Relaxed crystal structures

EuIn4 (C2/m), relaxed in PBE:
{"group": "C2/m", "cell": {"a": 12.163, "b": 4.955, "c": 10.08, "beta": 111.12}, "sites": [["Eu", "4i", 0.15, 0, 0.1943], ["In", "4i", 0.1582, 0, 0.8319], ["In", "4i", 0.1739, 0, 0.5433], ["In", "4i", 0.4109, 0, 0.0641], ["In", "4i", 0.4555, 0, 0.6186]]}

EuIn (Pm-3m), relaxed in PBE:
{"group": "Pm-3m", "cell": {"a": 3.951}, "sites": [["Eu", "1a", 0, 0, 0], ["In", "1b", 0.5, 0.5, 0.5]]}

Eu2In (Pnma), relaxed in PBE:
{"group": "Pnma", "cell": {"a": 7.221, "b": 5.505, "c": 10.176}, "sites": [["Eu", "4c", 0.0249, 0.25, 0.7092], ["Eu", "4c", 0.1884, 0.25, 0.075], ["In", "4c", 0.2217, 0.25, 0.4]]}

EuIn2 (Imma), relaxed in PBE:
{"group": "Imma", "cell": {"a": 5.031, "b": 7.808, "c": 8.763}, "sites": [["Eu", "4e", 0, 0.25, 0.5362], ["In", "8h", 0, 0.0475, 0.1628]]}

EuIn2 (Cmmm), relaxed in PBE:
{"group": "Cmmm", "cell": {"a": 4.814, "b": 14.809, "c": 4.725}, "sites": [["Eu", "4i", 0, 0.3408, 0], ["In", "4j", 0, 0.1621, 0.5], ["In", "2a", 0, 0, 0], ["In", "2c", 0.5, 0, 0.5]]}

EuIn2 (P6/mmm), relaxed in PBE:
{"group": "P6/mmm", "cell": {"a": 5.107, "c": 3.736}, "sites": [["Eu", "1a", 0, 0, 0], ["In", "2d", "1/3", "2/3", 0.5]]}

EuIn2 (P-3m1), relaxed in PBE:
{"group": "P-3m1", "cell": {"a": 5.082, "c": 11.432}, "sites": [["Eu", "1a", 0, 0, 0], ["Eu", "2c", 0, 0, 0.3332], ["In", "2d", "1/3", "2/3", 0.18], ["In", "2d", "1/3", "2/3", 0.4773], ["In", "2d", "1/3", "2/3", 0.8528]]}

EuIn2 (P-3m1), relaxed in PBE:
{"group": "P-3m1", "cell": {"a": 5.071, "c": 19.206}, "sites": [["Eu", "1a", 0, 0, 0], ["Eu", "2c", 0, 0, 0.1989], ["Eu", "2c", 0, 0, 0.3994], ["In", "2d", "1/3", "2/3", 0.0854], ["In", "2d", "1/3", "2/3", 0.3138], ["In", "2d", "1/3", "2/3", 0.483], ["In", "2d", "1/3", "2/3", 0.7184], ["In", "2d", "1/3", "2/3", 0.8925]]}

EuIn2 (P-6m2), relaxed in PBE:
{"group": "P-6m2", "cell": {"a": 5.068, "c": 19.217}, "sites": [["Eu", "2g", 0, 0, 0.0995], ["Eu", "2g", 0, 0, 0.299], ["Eu", "1b", 0, 0, 0.5], ["In", "1c", "1/3", "2/3", 0], ["In", "1e", "2/3", "1/3", 0], ["In", "2h", "1/3", "2/3", 0.211], ["In", "2h", "1/3", "2/3", 0.3821], ["In", "2i", "2/3", "1/3", 0.1818], ["In", "2i", "2/3", "1/3", 0.4153]]}
